Relaxed point defects in Co4Al13 (C2/m)

Each is one defect in a periodic cell, named by the atoms that it adds and removes. Nearby atoms may have rearranged, and its site needn't be the most stable one. Unless it was free, the lattice is the bulk crystal's, which may come from another functional.

One interstitial N atom (Al78Co24N), relaxed in r2SCAN with the lattice free:
103
Lattice="-7.524 4.0611 -0.0041 3.7511 -8.1353 -11.719 -7.5318 -12.1976 -0.0149" pbc="T T T"
Al -9.32 -14.503 -11.501
Al -1.78 -13.969 -11.475
Al -1.792 -10.434 -11.474
Al -1.772 -5.834 -11.462
Al -7.825 -12.222 -11.446
Al -0.282 -8.151 -11.445
Al -2.928 -16.259 -10.788
Al -2.91 -8.126 -10.767
Co -5.469 -16.254 -10.39
Co -5.453 -8.138 -10.373
Co -5.779 -12.199 -10.271
Co 1.757 -8.134 -10.263
Al -7.087 -14.467 -9.788
Al 0.443 -10.404 -9.758
Al -7.082 -9.926 -9.766
Al 0.45 -5.865 -9.756
Al -4.316 -18.427 -9.746
Al -4.307 -14.083 -9.726
Al -4.301 -10.308 -9.727
Al -4.299 -5.958 -9.715
Co -9.459 -13.992 -9.201
Al -2.056 -12.195 -9.201
Co -9.455 -10.387 -9.146
Co -1.928 -9.94 -9.147
Co -1.933 -6.311 -9.137
Al -1.995 -4.047 -9.13
Al -7.918 -12.2 -8.601
Al -0.411 -8.128 -8.593
Al -10.947 -12.196 -8.354
Al -3.416 -8.126 -8.334
Al -5.975 -16.272 -7.908
Al -5.373 -12.183 -7.868
Al -5.97 -8.139 -7.904
Al -5.407 -4.065 -7.863
Al -7.996 -14.464 -7.211
Al -3.286 -13.936 -7.157
Al -3.276 -10.458 -7.161
Al -8.005 -9.928 -7.197
Al -8.012 -6.339 -7.198
Al -0.487 -5.848 -7.184
Al -3.308 -2.325 -7.176
Al -3.264 -5.784 -7.15
Al -9.405 -12.245 -6.204
Co -11.781 -12.151 -6.071
Co -7.04 -12.154 -6.082
Co -4.225 -8.15 -6.055
Al -1.887 -8.133 -6.143
Co -7.089 -4.087 -6.084
Al -5.672 -14.227 -5.879
Al -5.647 -10.157 -5.866
Al -5.654 -6.12 -5.882
Al -5.629 -2.05 -5.869
N -1.885 -2.04 -5.866
Co -4.212 -12.19 -5.664
Co -7.076 -8.127 -5.693
Co -4.261 -4.123 -5.666
Co 0.48 -4.126 -5.677
Al -9.414 -8.145 -5.605
Al -1.896 -4.032 -5.544
Al -7.993 -13.952 -4.571
Al -8.037 -10.493 -4.598
Al -10.815 -10.43 -4.563
Al -3.296 -6.35 -4.55
Al -8.025 -5.819 -4.586
Al -8.016 -2.341 -4.59
Al -3.289 -9.939 -4.549
Al -3.305 -1.813 -4.536
Al -5.894 -12.213 -3.884
Al -5.928 -4.095 -3.879
Al -5.331 -8.138 -3.843
Al -5.327 -0.005 -3.84
Al -7.885 -8.152 -3.414
Al -0.354 -4.081 -3.394
Al -10.89 -8.149 -3.154
Al -3.383 -4.078 -3.147
Al -9.306 -12.231 -2.617
Co -9.368 -9.967 -2.61
Co -9.373 -6.338 -2.6
Co -1.846 -5.891 -2.602
Al -9.245 -4.082 -2.546
Co -1.842 -2.286 -2.546
Al -11.751 -10.412 -1.992
Al -7.002 -10.319 -2.032
Al -4.219 -6.351 -1.981
Al -7 -5.97 -2.02
Al -11.745 -5.873 -1.99
Al -6.994 -2.194 -2.022
Al -4.214 -1.81 -1.96
Al -6.985 2.15 -2.002
Co -13.058 -8.143 -1.485
Co -5.522 -4.078 -1.476
Co -5.848 -8.139 -1.374
Co -5.832 -0.024 -1.357
Al -8.391 -8.151 -0.98
Al -8.373 -0.019 -0.959
Al -9.529 -10.443 -0.285
Al -11.019 -8.127 -0.303
Al -9.509 -5.843 -0.274
Al -3.476 -4.055 -0.302
Al -9.521 -2.309 -0.273
Al -1.981 -1.774 -0.247
Al -7.526 -4.071 -0.014
Al 0.002 -0.003 -0.005
